Relaxed structures from a DFT study of an As dangling bond (backed by one As, one Ga and one In) near the interface of Al2O3 on As-terminated In0.5Ga0.5As(001)

They can include metastable forms and reference structures, such as a clean host or a free molecule. Learned potentials proposed many of the starting structures, and made any amorphous part.

A reaction's end (Al58As56Ga24H6In24O81), relaxed in HSE06:
249
Lattice="11.849 0 0 0 11.7451 0 -0.5169 -0.4714 31.2563" pbc="T T T"
As 0.928 0.742 0.22
As 7.949 2.078 0.237
As 4.152 4.719 0.201
As 8.116 7.749 0.268
As 10.655 4.838 0.395
H 5.254 5.748 0.393
As 0.664 6.504 0.491
As 3.459 9.344 0.639
As 9.595 9.697 0.647
In 11.807 2.762 1.56
In 5.788 8.73 1.555
Ga 2.653 11.476 1.598
Ga 8.521 0.009 1.746
In 5.716 2.945 1.679
Ga 2.626 5.724 1.892
Ga 9.006 5.939 1.855
In 11.692 8.614 1.878
As 4.11 1.311 3.01
As 10.088 1.394 3.104
As 7.382 4.417 3.104
As 4.189 7.199 3.175
As 7.246 10.181 3.205
As 1.413 4.128 3.289
As 1.391 10.14 3.294
As 10.14 7.29 3.507
Ga 8.69 2.838 4.574
In 5.655 11.673 4.641
Ga 2.845 2.733 4.672
In 5.716 5.726 4.685
Ga 2.806 8.648 4.67
In 11.588 11.627 4.663
In 11.72 5.654 4.774
Ga 8.651 8.758 4.762
As 1.414 1.304 6.123
As 7.317 1.373 6.077
As 4.126 10.162 6.14
As 4.171 4.215 6.158
As 10.025 4.24 6.156
As 1.447 7.197 6.165
As 7.279 7.237 6.157
As 10.04 10.191 6.197
Ga 8.667 -0.076 7.599
In 5.762 2.784 7.644
In 11.673 2.788 7.596
Ga 2.793 5.713 7.598
Ga 8.671 5.764 7.599
In 5.714 8.713 7.642
In 11.663 8.67 7.614
Ga 2.757 11.599 7.623
As 4.143 1.319 9.098
As 10.06 1.345 9.066
As 1.401 4.282 9.065
As 7.319 4.307 9.095
As 4.129 7.191 9.067
As 10.041 7.218 9.082
As 1.398 10.141 9.098
As 7.324 10.195 9.083
In 11.648 -0.119 10.549
Ga 2.775 2.822 10.529
Ga 8.717 2.834 10.515
In 11.622 5.721 10.54
Ga 2.76 8.633 10.539
In 5.749 -0.119 10.601
In 5.696 5.751 10.576
Ga 8.685 8.723 10.553
As 1.373 1.404 11.987
As 7.356 1.422 12.014
As 10.074 4.226 12.04
As 1.353 7.185 12.005
As 7.29 7.245 12.006
As 4.173 10.068 11.986
As 10.073 10.178 12.041
As 4.121 4.26 12.059
Ga 2.786 -0.133 13.295
Ga 8.651 5.728 13.394
Ga 8.752 -0.003 13.474
Ga 2.667 5.693 13.488
In -0.198 8.67 13.508
In -0.173 2.816 13.599
In 5.787 2.855 13.552
In 5.733 8.658 13.593
As 4.129 1.272 14.79
As 1.412 10.278 14.807
As 3.997 7.144 14.944
As 9.959 7.156 14.868
As 7.389 10.293 14.877
As 7.315 4.43 15.048
As 10.12 1.366 15.134
As 1.373 4.275 15.145
Ga 8.759 8.802 16.291
Ga 2.833 8.904 16.275
In 5.623 -0.168 16.362
Ga 2.774 2.551 16.414
Ga 8.702 2.951 16.47
In 11.515 5.818 16.487
In -0.097 -0.197 16.598
In 5.525 5.734 16.557
As 0.698 8.036 17.484
As 6.569 7.992 17.507
H 8.434 0.341 17.722
As 2.121 0.59 17.776
As 7.324 1.376 17.762
As 4.57 3.526 17.751
As 10.603 9.513 17.882
As 4.683 9.636 17.854
As 10.001 4.515 18.248
H 3.317 6.517 18.339
H 3.329 7.196 18.656
H 0.985 7.754 18.943
Al 3.025 3.937 19.461
O 9.596 -0.224 19.748
O 1.426 4.654 19.766
O 6.886 5.901 19.829
Al -0.153 3.747 19.871
Al 6.919 7.843 19.905
O 0 1.96 19.97
Al 8.641 5.714 19.979
Al 1.572 1.047 20.082
Al 7.471 1.741 20.193
O 6.945 9.613 20.195
O 4.517 0.345 20.326
O 8.78 7.488 20.399
Al 10.403 1.058 20.508
O 9.136 2.342 20.525
Al 8.333 10.673 20.516
O 3.841 5.126 20.605
Al 5.628 10.817 20.622
O 2.756 2.485 20.665
O 6.101 2.784 20.717
Al 4.507 1.951 20.783
O 7.123 0.164 20.945
Al 5.487 5.741 20.885
Al 2.149 5.829 21.056
O 5.455 7.508 21.087
O 1.129 -0.131 21.275
O 2.647 7.511 21.413
O 11.156 3.865 21.595
O 8.753 4.961 21.607
O 0.406 6.38 21.602
Al 9.84 8.249 21.664
O -0.306 8.879 21.848
O 9.14 9.88 21.877
Al 9.344 3.325 22.02
Al 4.151 8.314 22.017
O 4.742 10.031 22.019
O 10.503 0.746 22.284
O 6.257 5.123 22.41
Al 1.09 7.846 22.387
Al 0.647 10.393 22.367
O 4.425 2.647 22.511
Al 6.189 3.323 22.467
O 1.995 4.757 22.514
Al 0.199 4.984 22.636
O 7.805 2.55 22.651
Al 2.724 3.194 22.743
Al 7.934 5.891 22.926
O 9.273 7.169 22.987
O 1.933 9.392 23.028
Al 9.737 10.853 23.223
Al 11.425 1.846 23.334
O 1.253 2.417 23.305
Al 4.8 10.973 23.583
O 10.115 3.002 23.675
O 4.11 7.718 23.72
O 5.901 0.742 23.757
O 11.411 10.728 23.82
O 8.474 0.022 24.019
Al 7.479 1.482 24.022
O 3.548 0.508 24.119
O 1.244 7.292 24.086
O 7.091 7.038 24.244
O 6.129 3.147 24.317
O -0.395 5.169 24.322
Al 4.645 1.935 24.438
O 8.327 4.851 24.387
O 6.133 10.001 24.374
O 9.047 9.436 24.52
O 3.231 3.29 24.614
Al 8.806 7.715 24.625
Al 2.584 8.564 24.558
Al 5.393 7.176 24.79
O 3.769 9.962 24.849
Al 9.97 4.287 24.902
O -0.015 1.394 25.006
Al 7.712 10.446 24.958
Al 6.685 4.634 25.1
Al 1.54 2.382 25.206
O 5.112 5.47 25.262
Al 0.827 6.084 25.322
Al -0.121 -0.288 25.398
Al 3.03 -0.303 25.671
O 7.906 1.663 25.811
Al 3.6 4.604 25.807
O 2.483 5.896 25.942
O 1.363 10.736 25.935
O 9.583 6.98 25.956
Al 5.322 9.838 25.992
O 0.999 3.676 26.235
O 2.47 1.294 26.279
O 4.947 1.971 26.261
O 5.331 8.081 26.319
O 2.233 8.43 26.312
O 9.869 3.448 26.449
O 10.336 0.044 26.486
Al 9.531 1.664 26.608
O 7.113 10.243 26.593
O 6.824 4.098 26.749
Al 6.562 2.336 26.757
O 0.307 6.702 26.908
O 4.422 11.102 26.875
Al 10.598 7.544 27.243
O 11.154 9.244 27.266
Al 1.145 9.547 27.339
O 3.515 3.848 27.45
Al 3.507 2.029 27.534
Al 2.156 6.978 27.472
Al 1.119 3.65 27.972
Al 10.637 10.818 27.989
Al 5.213 7.61 28.053
O 3.841 6.52 28.25
Al 9.7 3.704 28.306
Al 6.764 4.842 28.347
Al 7.698 10.013 28.256
O 9.384 1.93 28.374
O 6.907 2.018 28.419
O 6.595 6.576 28.432
O 8.408 8.461 28.382
O 0.477 11.116 28.375
O 1.863 2.122 28.612
Al 4.76 11.213 28.639
O 11.365 4.096 28.673
O 1.692 5.282 28.701
O 1.79 8.442 28.652
O 9.056 11.112 28.709
O 8.47 4.908 28.757
O 10.348 6.749 28.829
O 4.714 9.151 28.783
O 4.463 1.331 28.895
Al 3.622 4.883 28.971
O 6.555 11.167 29.007
Al 8.446 6.856 29.1
Al 8.003 0.801 29.201
O 5.433 4.09 29.211
O 2.99 11.033 29.186
Al 1.563 0.451 29.346
Al -0.079 5.722 29.34
Al 3.07 9.272 29.584
Al 5.678 2.348 29.691
H 9.49 9.439 30.473

A reaction's end (Al58As56Ga24H6In24O81), relaxed in HSE06:
249
Lattice="11.849 0 0 0 11.7451 0 -0.5169 -0.4714 31.2563" pbc="T T T"
As 0.923 0.732 0.218
As 7.955 2.08 0.245
As 4.148 4.713 0.198
As 8.114 7.742 0.268
As 10.645 4.818 0.391
H 5.249 5.742 0.404
As 0.652 6.487 0.491
As 3.453 9.332 0.635
As 9.593 9.688 0.65
In 11.802 2.748 1.56
In 5.783 8.722 1.552
Ga 2.646 11.461 1.597
Ga 8.52 0 1.745
In 5.71 2.932 1.675
Ga 2.617 5.71 1.889
Ga 8.999 5.922 1.852
In 11.685 8.596 1.879
As 4.104 1.296 3.007
As 10.085 1.379 3.106
As 7.375 4.402 3.103
As 4.183 7.184 3.17
As 7.243 10.169 3.202
As 1.407 4.112 3.288
As 1.385 10.122 3.293
As 10.132 7.271 3.506
Ga 8.682 2.82 4.572
In 5.648 11.655 4.637
Ga 2.838 2.714 4.669
In 5.706 5.707 4.682
Ga 2.8 8.628 4.666
In 11.58 11.605 4.662
In 11.711 5.635 4.772
Ga 8.642 8.739 4.759
As 1.408 1.282 6.119
As 7.31 1.351 6.075
As 4.121 10.14 6.135
As 4.164 4.193 6.156
As 10.018 4.218 6.153
As 1.443 7.174 6.162
As 7.272 7.216 6.154
As 10.032 10.169 6.196
Ga 8.657 -0.101 7.598
In 5.753 2.76 7.64
In 11.664 2.762 7.591
Ga 2.782 5.686 7.597
Ga 8.662 5.739 7.594
In 11.657 8.647 7.607
In 5.707 8.689 7.639
Ga 2.75 11.573 7.616
As 4.136 1.287 9.091
As 10.052 1.318 9.062
As 1.393 4.247 9.063
As 7.312 4.279 9.09
As 4.119 7.167 9.061
As 10.041 7.187 9.072
As 1.386 10.122 9.093
As 7.316 10.169 9.083
Ga 2.764 2.778 10.525
Ga 8.705 2.803 10.512
In 11.607 5.679 10.536
Ga 2.744 8.608 10.528
Ga 8.692 8.696 10.538
In 5.738 -0.145 10.602
In 11.64 -0.139 10.552
In 5.679 5.718 10.565
As 1.353 1.383 12.007
As 7.349 1.392 12.014
As 4.109 4.215 12.043
As 10.07 4.177 12.042
As 1.34 7.151 11.988
As 7.308 7.196 11.973
As 4.145 10.046 11.98
As 10.07 10.15 12.037
Ga 2.761 -0.16 13.312
Ga 8.645 5.674 13.39
Ga 8.761 -0.024 13.475
Ga 2.631 5.632 13.455
In -0.222 8.611 13.496
In 5.765 8.635 13.517
In -0.184 2.796 13.643
In 5.773 2.821 13.551
As 4.097 1.26 14.796
As 4.075 7.036 14.841
As 1.374 10.214 14.824
As 7.355 10.283 14.841
As 9.934 7.119 14.851
As 7.318 4.375 15.05
As 10.132 1.302 15.166
As 1.335 4.303 15.179
Ga 3.099 8.943 15.983
Ga 8.677 8.745 16.226
In 5.623 -0.164 16.353
Ga 2.723 2.537 16.418
Ga 8.713 2.911 16.489
In 5.538 5.676 16.572
In 11.513 5.925 16.555
In -0.137 11.432 16.692
H 1.386 8.498 17.112
As 6.536 7.956 17.487
H 8.415 0.297 17.727
As 2.098 0.556 17.778
As 7.319 1.344 17.78
As 4.544 3.484 17.752
As 4.658 9.59 17.776
As 10.361 9.468 17.91
As 0.381 7.902 18.144
As 9.972 4.515 18.239
H 3.168 6.481 18.179
H 3.09 7.148 18.514
Al 3.017 3.957 19.46
O 9.612 -0.141 19.746
O 1.418 4.671 19.764
O 6.871 5.919 19.821
Al -0.168 3.785 19.87
Al 6.918 7.867 19.894
O 0.01 2.003 19.973
Al 8.623 5.718 19.975
Al 1.564 1.069 20.077
Al 7.494 1.746 20.214
O 6.943 9.65 20.156
O 4.578 0.354 20.317
O 8.764 7.497 20.402
Al 10.415 1.116 20.526
O 9.14 2.389 20.539
Al 8.378 10.678 20.462
O 2.764 2.49 20.642
O 3.834 5.163 20.578
O 6.116 2.791 20.718
Al 5.695 10.863 20.703
Al 4.517 1.967 20.761
Al 5.477 5.773 20.883
O 7.185 0.172 20.99
Al 2.138 5.863 21.036
O 5.459 7.543 21.084
O 1.125 -0.1 21.281
O 2.655 7.533 21.421
O 11.152 3.897 21.602
O 8.739 4.986 21.611
O 0.405 6.404 21.61
Al 9.845 8.263 21.656
O -0.304 8.902 21.855
O 9.151 9.899 21.853
Al 9.343 3.361 22.035
Al 4.154 8.34 22.021
O 4.763 10.056 22.041
O 10.505 0.785 22.296
O 6.244 5.148 22.407
Al 1.095 7.872 22.381
Al 0.648 10.416 22.366
O 4.422 2.668 22.497
Al 6.188 3.345 22.463
O 2.003 4.781 22.5
Al 0.208 5.007 22.64
O 7.807 2.578 22.662
Al 2.728 3.22 22.749
Al 7.925 5.92 22.925
O 9.277 7.189 22.984
O 1.942 9.421 23.025
Al 9.735 10.879 23.205
Al 11.425 1.88 23.345
O 1.254 2.448 23.313
Al 4.801 10.996 23.603
O 10.116 3.036 23.687
O 4.115 7.745 23.725
O 5.901 0.765 23.753
O 11.407 10.751 23.814
O 8.478 0.042 24.02
Al 7.481 1.5 24.021
O 3.549 0.531 24.129
O 1.248 7.324 24.085
O 7.092 7.072 24.236
O 6.12 3.171 24.315
O -0.388 5.196 24.328
Al 4.647 1.958 24.44
O 8.322 4.881 24.391
O 6.138 10.031 24.388
O 9.05 9.456 24.51
O 3.237 3.312 24.617
Al 8.812 7.736 24.62
Al 2.587 8.59 24.557
Al 5.397 7.2 24.792
Al 9.969 4.324 24.91
O 3.773 9.985 24.859
O -0.013 1.414 25.012
Al 7.723 10.467 24.965
Al 6.682 4.649 25.104
Al 1.543 2.399 25.212
O 5.116 5.495 25.267
Al 0.828 6.122 25.321
Al -0.124 -0.271 25.393
Al 3.03 -0.284 25.679
O 7.907 1.683 25.812
Al 3.602 4.627 25.81
O 2.481 5.915 25.943
O 1.361 10.753 25.932
O 9.587 7 25.953
Al 5.33 9.859 26.004
O 1.004 3.687 26.245
O 2.472 1.312 26.288
O 4.951 1.986 26.264
O 5.336 8.102 26.324
O 2.236 8.449 26.313
O 10.336 0.063 26.487
O 9.867 3.474 26.454
Al 9.534 1.686 26.605
O 7.124 10.261 26.601
Al 6.564 2.35 26.763
O 6.823 4.113 26.752
O 0.308 6.726 26.912
O 4.425 11.121 26.884
Al 10.596 7.565 27.246
O 11.154 9.264 27.269
Al 1.145 9.565 27.337
Al 3.512 2.047 27.539
O 3.522 3.867 27.452
Al 2.159 6.998 27.473
Al 1.122 3.663 27.979
Al 10.643 10.841 27.99
Al 5.216 7.627 28.056
Al 9.703 3.72 28.312
Al 6.765 4.858 28.349
O 3.843 6.537 28.252
Al 7.706 10.028 28.263
O 9.387 1.946 28.373
O 6.911 2.035 28.426
O 6.597 6.592 28.432
O 8.414 8.473 28.385
O 0.485 11.135 28.373
O 1.87 2.138 28.623
Al 4.765 11.23 28.647
O 11.367 4.111 28.678
O 1.695 5.298 28.702
O 1.792 8.461 28.652
O 9.064 11.127 28.717
O 8.471 4.925 28.759
O 10.35 6.764 28.83
O 4.717 9.167 28.788
O 4.468 1.347 28.899
Al 3.625 4.9 28.973
O 6.56 11.182 29.012
Al 8.448 6.868 29.102
Al 8.009 0.816 29.204
O 5.436 4.107 29.217
O 2.997 11.05 29.198
Al -0.074 5.74 29.335
Al 1.568 0.466 29.352
Al 3.073 9.285 29.586
Al 5.682 2.365 29.697
H 9.49 9.43 30.476
